Relaxed structures: P63/mmc Mg(10-11) on P63/mmc Ru2B3(10-10)

8 cells of Mg(10-11) on 4 of Ru2B3(10-10), with [10-1-2] along [1-210]; the film is strained by +1.5% and −1.5% in the plane and −0.1% along its normal. The learned potential PET-MAD placed the film on the substrate, for up to three pairs of terminations. DFT then relaxed up to 6 Å on each side of the interface, with the rest of the substrate held and the rest of the film rigid, and the same atoms of each slab alone.

The interface (B120Mg80Ru80), relaxed in r2SCAN+rVV10:
280
Lattice="11.6281 0 0 0 12.7603 0 0 0 35.84" pbc="T T F"
B 0 6.754 6.644
B 2.907 6.754 6.644
B 5.814 6.754 6.644
B 8.721 6.754 6.644
B 0.002 12.387 6.646
B 2.909 12.387 6.646
B 5.816 12.387 6.646
B 8.723 12.387 6.646
Ru 0 1.749 6.676
Ru 2.907 1.749 6.676
Ru 5.814 1.749 6.676
Ru 8.721 1.749 6.676
Ru 0 4.63 6.673
Ru 2.907 4.63 6.673
Ru 5.814 4.63 6.673
Ru 8.721 4.63 6.673
B 0.003 9.571 6.664
B 2.91 9.571 6.664
B 5.818 9.571 6.664
B 8.725 9.571 6.664
B 1.455 3.19 7.213
B 4.362 3.19 7.213
B 7.269 3.19 7.213
B 10.176 3.19 7.213
B 1.455 0.349 7.288
B 4.362 0.349 7.288
B 7.269 0.349 7.288
B 10.177 0.349 7.288
B 1.454 6.03 7.288
B 4.361 6.03 7.288
B 7.268 6.03 7.288
B 10.175 6.03 7.288
Ru 1.456 8.182 7.357
Ru 4.363 8.182 7.357
Ru 7.27 8.182 7.357
Ru 10.177 8.182 7.357
Ru 1.454 10.957 7.359
Ru 4.361 10.957 7.359
Ru 7.268 10.957 7.359
Ru 10.175 10.957 7.359
B 1.453 6.778 9.033
B 4.36 6.778 9.033
B 7.267 6.778 9.033
B 10.174 6.778 9.033
B 1.454 12.365 9.034
B 4.361 12.365 9.034
B 7.268 12.365 9.034
B 10.175 12.365 9.034
Ru 1.453 1.782 9.051
Ru 4.36 1.782 9.051
Ru 7.267 1.782 9.051
Ru 10.174 1.782 9.051
Ru 1.453 4.598 9.051
Ru 4.36 4.598 9.051
Ru 7.267 4.598 9.051
Ru 10.174 4.598 9.051
B 1.454 9.569 9.065
B 4.361 9.569 9.065
B 7.268 9.569 9.065
B 10.175 9.569 9.065
B 0.001 0.384 9.873
B 2.908 0.384 9.873
B 5.815 0.384 9.873
B 8.722 0.384 9.873
B 0 3.191 9.877
B 2.907 3.191 9.877
B 5.814 3.191 9.877
B 8.721 3.191 9.877
B 0 5.998 9.872
B 2.907 5.998 9.872
B 5.814 5.998 9.872
B 8.721 5.998 9.872
Ru 0.001 8.17 9.896
Ru 2.908 8.17 9.896
Ru 5.815 8.17 9.896
Ru 8.722 8.17 9.896
Ru 0 10.968 9.897
Ru 2.907 10.968 9.897
Ru 5.814 10.968 9.897
Ru 8.721 10.968 9.897
Ru 0 1.786 11.552
Ru 2.907 1.786 11.552
Ru 5.814 1.786 11.552
Ru 8.721 1.786 11.552
Ru 0 4.594 11.552
Ru 2.907 4.594 11.552
Ru 5.814 4.594 11.552
Ru 8.721 4.594 11.552
B 0 6.772 11.552
B 2.907 6.772 11.552
B 5.814 6.772 11.552
B 8.721 6.772 11.552
B 0 9.57 11.552
B 2.907 9.57 11.552
B 5.814 9.57 11.552
B 8.721 9.57 11.552
B 0 12.368 11.552
B 2.907 12.368 11.552
B 5.814 12.368 11.552
B 8.721 12.368 11.552
B 1.453 0.392 12.391
B 4.361 0.392 12.391
B 7.268 0.392 12.391
B 10.175 0.392 12.391
B 1.453 3.19 12.391
B 4.361 3.19 12.391
B 7.268 3.19 12.391
B 10.175 3.19 12.391
B 1.453 5.988 12.391
B 4.361 5.988 12.391
B 7.268 5.988 12.391
B 10.175 5.988 12.391
Ru 1.453 8.166 12.391
Ru 4.361 8.166 12.391
Ru 7.268 8.166 12.391
Ru 10.175 8.166 12.391
Ru 1.453 10.974 12.391
Ru 4.361 10.974 12.391
Ru 7.268 10.974 12.391
Ru 10.175 10.974 12.391
Ru 1.456 1.791 14.056
Ru 4.36 1.79 14.059
Ru 7.268 1.789 14.057
Ru 10.171 1.79 14.056
Ru 1.454 4.591 14.056
Ru 4.356 4.59 14.056
Ru 7.27 4.589 14.057
Ru 10.174 4.59 14.058
B 1.453 6.773 14.069
B 4.355 6.772 14.068
B 7.27 6.771 14.068
B 10.177 6.772 14.07
B 1.454 9.57 14.076
B 4.36 9.572 14.077
B 7.268 9.57 14.076
B 10.174 9.569 14.076
B 1.456 12.37 14.068
B 4.363 12.369 14.07
B 7.267 12.368 14.069
B 10.169 12.368 14.068
B 2.91 0.404 14.916
B 5.817 0.394 14.912
B 8.716 0.397 14.916
B 11.626 0.396 14.896
B 0 3.192 14.873
B 2.906 3.191 14.9
B 5.814 3.189 14.874
B 8.72 3.19 14.9
B 0.003 5.987 14.911
B 2.902 5.984 14.917
B 5.811 5.984 14.897
B 8.724 5.976 14.916
Ru 0.002 8.166 14.901
Ru 2.903 8.167 14.899
Ru 5.813 8.164 14.893
Ru 8.723 8.162 14.897
Ru 2.909 10.979 14.897
Ru 5.816 10.974 14.901
Ru 8.717 10.974 14.899
Ru 11.627 10.976 14.893
Ru 2.917 1.802 16.616
Ru 5.821 1.813 16.588
Ru 8.706 1.806 16.608
Ru 11.621 1.791 16.573
Ru 0.006 4.567 16.588
Ru 2.892 4.574 16.608
Ru 5.807 4.589 16.573
Ru 8.732 4.579 16.616
B 0.011 6.749 16.612
B 5.8 6.749 16.588
B 8.742 6.745 16.599
B 2.887 6.75 16.605
B -0.001 9.58 16.65
B 2.907 9.579 16.646
B 5.813 9.561 16.65
B 8.72 9.562 16.646
B 2.927 12.396 16.598
B 5.825 12.392 16.612
B 8.702 12.391 16.605
B 11.614 12.391 16.587
B 1.447 0.418 17.296
B 10.156 0.415 17.329
B 4.342 5.964 17.33
B 7.262 5.962 17.297
B 4.399 0.414 17.354
B 7.253 0.407 17.381
B 1.439 5.973 17.382
B 10.213 5.966 17.354
Ru 1.449 8.134 17.392
Ru 4.353 8.107 17.37
Ru 7.268 8.084 17.37
Ru 10.184 8.116 17.385
Ru 4.369 11.026 17.385
Ru 7.263 11.007 17.393
Ru 10.167 11.034 17.369
Ru 1.455 11.056 17.369
B 1.418 3.164 17.471
B 4.388 3.198 17.473
B 7.234 3.217 17.471
B 10.203 3.182 17.473
Mg 2.921 0.063 19.213
Mg 8.738 6.317 19.213
Mg 11.598 0.496 19.284
Mg 5.739 2.486 19.336
Mg 8.747 2.806 19.261
Mg 2.932 3.573 19.26
Mg 11.552 3.907 19.335
Mg 5.785 5.91 19.282
Mg 2.926 6.73 19.285
Mg 8.735 9.432 19.264
Mg 2.92 9.708 19.264
Mg 8.743 12.41 19.285
Mg 5.805 9.202 19.367
Mg 11.618 9.949 19.369
Mg 11.605 6.991 19.462
Mg 5.792 12.16 19.459
Mg 7.392 4.23 21.549
Mg 7.413 0.981 21.642
Mg 1.577 2.161 21.552
Mg 1.598 5.407 21.643
Mg 7.389 7.395 21.657
Mg 1.601 8.611 21.723
Mg 7.416 10.538 21.722
Mg 1.573 11.756 21.658
Mg 4.329 0.812 21.911
Mg 10.162 2.365 21.921
Mg 4.349 4.029 21.919
Mg 10.143 5.58 21.914
Mg 4.329 7.185 21.994
Mg 10.139 8.786 21.984
Mg 4.324 10.367 21.983
Mg 10.143 11.968 21.996
Mg 0.315 0.803 24.032
Mg 6.129 2.398 24.032
Mg 0.315 3.993 24.032
Mg 6.129 5.588 24.032
Mg 0.315 7.183 24.032
Mg 6.129 8.778 24.032
Mg 0.315 10.373 24.032
Mg 6.129 11.968 24.032
Mg 8.823 0.804 24.447
Mg 3.009 2.399 24.447
Mg 8.823 3.994 24.447
Mg 3.009 5.589 24.447
Mg 8.823 7.184 24.447
Mg 3.009 8.779 24.447
Mg 8.823 10.374 24.447
Mg 3.009 11.97 24.447
Mg 4.865 0.802 26.438
Mg 10.68 2.397 26.438
Mg 4.865 3.993 26.438
Mg 10.68 5.588 26.438
Mg 4.865 7.183 26.438
Mg 10.68 8.778 26.438
Mg 4.865 10.373 26.438
Mg 10.68 11.968 26.438
Mg 1.752 0.81 26.875
Mg 7.566 2.405 26.875
Mg 1.752 4 26.875
Mg 7.566 5.596 26.875
Mg 1.752 7.191 26.875
Mg 7.566 8.786 26.875
Mg 1.752 10.381 26.875
Mg 7.566 11.976 26.875
Mg 9.426 0.806 28.881
Mg 3.612 2.401 28.881
Mg 9.426 3.996 28.881
Mg 3.612 5.591 28.881
Mg 9.426 7.186 28.881
Mg 3.612 8.781 28.881
Mg 9.426 10.376 28.881
Mg 3.612 11.971 28.881
Mg 6.284 0.809 29.266
Mg 0.47 2.404 29.266
Mg 6.284 3.999 29.266
Mg 0.47 5.594 29.266
Mg 6.284 7.189 29.266
Mg 0.47 8.784 29.266
Mg 6.284 10.379 29.266
Mg 0.47 11.974 29.266

The strained slab of P63/mmc Mg(10-11) alone (Mg80), relaxed in r2SCAN+rVV10:
80
Lattice="11.6281 0 0 0 12.7603 0 0 0 24" pbc="T T F"
Mg 2.86 0.802 6.977
Mg 8.675 2.397 6.977
Mg 2.86 3.992 6.977
Mg 8.675 5.587 6.977
Mg 2.86 7.182 6.977
Mg 8.675 8.777 6.977
Mg 2.86 10.372 6.977
Mg 8.675 11.967 6.977
Mg 11.341 0.8 7.343
Mg 5.527 2.395 7.343
Mg 11.341 3.99 7.343
Mg 5.527 5.585 7.343
Mg 11.341 7.18 7.343
Mg 5.527 8.775 7.343
Mg 11.341 10.37 7.343
Mg 5.527 11.965 7.343
Mg 7.376 0.801 9.359
Mg 1.562 2.396 9.359
Mg 7.376 3.991 9.359
Mg 1.562 5.586 9.359
Mg 7.376 7.181 9.359
Mg 1.562 8.776 9.359
Mg 7.376 10.371 9.359
Mg 1.562 11.966 9.359
Mg 4.258 0.801 9.802
Mg 10.072 2.396 9.802
Mg 4.258 3.991 9.802
Mg 10.072 5.586 9.802
Mg 4.258 7.181 9.802
Mg 10.072 8.776 9.802
Mg 4.258 10.371 9.802
Mg 10.072 11.966 9.802
Mg 0.287 0.8 11.788
Mg 6.101 2.395 11.788
Mg 0.287 3.99 11.788
Mg 6.101 5.585 11.788
Mg 0.287 7.18 11.788
Mg 6.101 8.775 11.788
Mg 0.287 10.37 11.788
Mg 6.101 11.965 11.788
Mg 8.795 0.802 12.203
Mg 2.981 2.397 12.203
Mg 8.795 3.992 12.203
Mg 2.981 5.587 12.203
Mg 8.795 7.182 12.203
Mg 2.981 8.777 12.203
Mg 8.795 10.372 12.203
Mg 2.981 11.967 12.203
Mg 4.838 0.8 14.195
Mg 10.652 2.395 14.195
Mg 4.838 3.99 14.195
Mg 10.652 5.585 14.195
Mg 4.838 7.18 14.195
Mg 10.652 8.775 14.195
Mg 4.838 10.37 14.195
Mg 10.652 11.965 14.195
Mg 1.724 0.808 14.632
Mg 7.538 2.403 14.632
Mg 1.724 3.998 14.632
Mg 7.538 5.593 14.632
Mg 1.724 7.188 14.632
Mg 7.538 8.783 14.632
Mg 1.724 10.378 14.632
Mg 7.538 11.973 14.632
Mg 9.399 0.803 16.638
Mg 3.585 2.399 16.638
Mg 9.399 3.994 16.638
Mg 3.585 5.589 16.638
Mg 9.399 7.184 16.638
Mg 3.585 8.779 16.638
Mg 9.399 10.374 16.638
Mg 3.585 11.969 16.638
Mg 6.257 0.806 17.023
Mg 0.443 2.401 17.023
Mg 6.257 3.996 17.023
Mg 0.443 5.591 17.023
Mg 6.257 7.186 17.023
Mg 0.443 8.781 17.023
Mg 6.257 10.376 17.023
Mg 0.443 11.971 17.023
